Relaxed structures: Fm-3m Au(111) on Pnnm In4Te3(010)

15 cells of Au(111) on 2 of In4Te3(010), with [10-1] along [001]; the film is strained by +2.0% and +1.9% in the plane and −2.6% along its normal. The learned potential PET-MAD placed the film on the substrate, for up to three pairs of terminations. DFT then relaxed up to 6 Å on each side of the interface, with the rest of the substrate held and the rest of the film rigid, and the same atoms of each slab alone.

The strained slab of Fm-3m Au(111) alone (Au75), relaxed in r2SCAN+rVV10:
75
Lattice="-8.8999 0 0 -4.45 -12.8343 0 0 0 22.4" pbc="T T F"
Au -11.1 -10.385 6.579
Au -8.134 -10.384 6.579
Au -5.168 -10.383 6.58
Au -9.618 -7.818 6.579
Au -6.651 -7.817 6.579
Au -3.683 -7.818 6.58
Au -8.133 -5.251 6.579
Au -2.2 -5.251 6.579
Au -5.166 -5.25 6.58
Au -9.617 -2.686 6.579
Au -6.651 -2.683 6.58
Au -3.683 -2.684 6.58
Au -8.133 -0.116 6.58
Au -5.166 -0.117 6.58
Au -2.199 -0.118 6.58
Au -11.102 -12.091 8.9
Au -8.136 -12.09 8.9
Au -5.17 -12.09 8.9
Au -9.62 -9.524 8.9
Au -6.654 -9.523 8.9
Au -3.686 -9.524 8.9
Au -11.103 -6.957 8.901
Au -8.137 -6.957 8.9
Au -5.17 -6.957 8.9
Au -9.619 -4.39 8.9
Au -6.653 -4.39 8.9
Au -3.686 -4.39 8.9
Au -8.137 -1.823 8.9
Au -5.17 -1.823 8.9
Au -2.203 -1.823 8.9
Au -12.584 -11.233 11.199
Au -9.618 -11.233 11.199
Au -6.651 -11.233 11.199
Au -11.101 -8.666 11.199
Au -8.134 -8.666 11.199
Au -5.168 -8.666 11.199
Au -9.617 -6.099 11.199
Au -6.651 -6.099 11.199
Au -3.684 -6.099 11.199
Au -8.134 -3.532 11.199
Au -5.168 -3.532 11.199
Au -2.201 -3.532 11.199
Au -6.651 -0.966 11.199
Au -3.684 -0.966 11.199
Au -0.718 -0.966 11.199
Au -11.1 -10.38 13.5
Au -8.133 -10.38 13.5
Au -5.167 -10.38 13.5
Au -9.616 -7.813 13.5
Au -6.65 -7.813 13.5
Au -3.683 -7.813 13.5
Au -8.133 -5.246 13.5
Au -5.167 -5.246 13.5
Au -2.2 -5.246 13.5
Au -9.616 -2.679 13.5
Au -6.65 -2.679 13.5
Au -3.683 -2.679 13.5
Au -8.133 -0.112 13.5
Au -5.167 -0.112 13.5
Au -2.2 -0.112 13.5
Au -11.098 -12.087 15.853
Au -8.131 -12.087 15.853
Au -5.164 -12.087 15.853
Au -9.614 -9.52 15.853
Au -6.648 -9.52 15.853
Au -3.681 -9.52 15.853
Au -11.098 -6.954 15.853
Au -8.131 -6.954 15.853
Au -5.164 -6.954 15.853
Au -9.614 -4.387 15.853
Au -6.648 -4.387 15.853
Au -3.681 -4.387 15.853
Au -8.131 -1.82 15.853
Au -5.164 -1.82 15.853
Au -2.198 -1.82 15.853
